Relaxed structures: In0.5Al0.5As/GaAs0.5625Sb0.4375 on InP(001)

Each layer is strained to the substrate's lattice, and an alloy is one quasirandom cell.

A superlattice of the two layers (Al12As39Ga24In12Sb9), relaxed in r2SCAN:
96
Lattice="8.3226 0 0 0 8.3226 0 0 0 35.0157" pbc="T T T"
Al 8.321 4.168 0.617
In 8.292 8.311 0.621
Al 4.184 0.083 0.662
Al 4.16 4.09 0.681
As 2.065 4.145 1.976
As 6.253 4.24 2.024
As 2.177 0.02 2.058
As 6.135 8.25 2.148
Al 6.206 6.207 3.542
In 2.1 2.111 3.622
In 6.227 2.121 3.607
In 2.12 6.216 3.583
As 8.206 6.242 4.973
As 8.321 2.077 5.149
As 4.285 6.129 5.091
As 4.167 2.187 5.228
Al 4.195 4.199 6.625
In 8.281 4.212 6.639
In 4.199 8.282 6.627
In 8.277 8.269 6.641
As 2.189 4.282 8.048
As 6.122 4.169 8.165
As 2.081 8.214 8.165
As 6.234 -0.001 8.282
In 2.119 2.121 9.571
Al 6.205 2.115 9.574
Al 2.117 6.21 9.566
Al 6.206 6.214 9.57
As 8.319 6.125 10.865
As 8.211 2.192 10.981
As 4.166 6.242 10.989
As 4.278 2.08 11.106
Al 4.2 4.199 12.406
Al 8.278 4.197 12.394
Al 4.195 8.284 12.42
In 8.286 8.284 12.384
As 2.077 4.172 13.665
As 6.239 4.285 13.835
As 2.174 8.315 13.798
As 6.145 8.2 13.921
In 2.113 2.132 15.299
In 6.214 2.101 15.328
In 2.091 6.193 15.33
Al 6.227 6.22 15.385
As 8.244 6.218 16.828
As 0.015 2.103 16.853
As 4.15 2.11 16.937
As 4.236 6.204 16.861
Ga 0.061 0.008 18.158
Ga 8.308 4.15 18.249
Ga 4.093 8.301 18.209
Ga 4.178 4.176 18.31
As 2.06 4.166 19.622
As 2.058 8.317 19.602
Sb 6.26 0.003 19.689
As 6.267 4.143 19.702
Ga 2.072 2.084 21.008
Ga 2.012 6.24 20.977
Ga 6.346 6.143 21.133
Ga 6.25 2.161 21.181
As 0.059 2.095 22.478
As 4.102 2.099 22.478
As 0.072 6.226 22.494
Sb 4.123 6.23 22.536
Ga 0.093 0.008 23.855
Ga 0.11 4.153 23.875
Ga 4.061 0.124 23.961
Ga 4.045 4.043 23.983
As 2.042 0.036 25.38
Sb 6.273 0.043 25.394
As 2.042 4.124 25.389
Sb 6.271 4.122 25.4
Ga 2.072 6.23 26.714
Ga 1.985 2.092 26.822
Ga 6.24 6.248 26.911
Ga 6.368 2.078 27.025
As 0.075 2.099 28.394
Sb 4.118 2.082 28.386
Sb 0.057 6.234 28.391
Sb 4.096 6.234 28.39
Ga 0.119 0.114 29.835
Ga 0.039 4.057 29.905
Ga 4.028 0.004 29.951
Ga 4.136 4.15 29.982
Sb 6.274 0.026 31.317
As 6.265 4.115 31.293
As 2.032 0.04 31.389
As 2.066 4.121 31.353
Ga 6.348 6.126 32.71
Ga 1.987 6.221 32.682
Ga 2.085 2.104 32.823
Ga 6.231 2.175 32.829
As 0.011 6.131 34.145
As 4.171 2.102 34.245
As 8.31 2.186 34.183
Sb 4.161 6.233 34.164
